Relaxed crystal structures

TbCrO4 (I41/amd), relaxed in r2SCAN:
{"group": "I4_1/amd", "origin": 2, "cell": {"a": 7.141, "c": 6.251}, "sites": [["Tb", "4a", 0, 0.75, 0.125], ["Cr", "4b", 0, 0.25, 0.375], ["O", "16h", 0, 0.0672, 0.2027]]}

CrVO4 (C2/m), relaxed in r2SCAN:
{"group": "C2/m", "cell": {"a": 9.782, "b": 8.824, "c": 6.815, "beta": 107.49}, "sites": [["Cr", "4g", 0, 0.18, 0], ["Cr", "4i", 0.2025, 0, 0.3576], ["V", "4h", 0, 0.2512, 0.5], ["V", "4i", 0.2739, 0, 0.8982], ["O", "4i", 0.1395, 0, 0.0411], ["O", "4i", 0.2066, 0, 0.6388], ["O", "8j", 0.0455, 0.153, 0.2988], ["O", "8j", 0.1346, 0.3398, 0.0278], ["O", "8j", 0.1453, 0.3536, 0.6105]]}

FeNbO4 (C2/m), relaxed in r2SCAN:
{"group": "C2/m", "cell": {"a": 12.522, "b": 3.828, "c": 6.687, "beta": 107.55}, "sites": [["Fe", "4i", 0.198, 0, 0.3094], ["Nb", "4i", 0.1034, 0, 0.728], ["O", "4i", 0.0543, 0, 0.3659], ["O", "4i", 0.137, 0, 0.0101], ["O", "4i", 0.2575, 0, 0.6482], ["O", "4i", 0.3651, 0, 0.2987]]}

CoSO4 (Cmcm), relaxed in r2SCAN:
{"group": "Cmcm", "cell": {"a": 5.188, "b": 7.879, "c": 6.514}, "sites": [["Co", "4a", 0, 0, 0], ["S", "4c", 0, 0.35, 0.25], ["O", "8f", 0, 0.2488, 0.0617], ["O", "8g", 0.2351, 0.4609, 0.25]]}
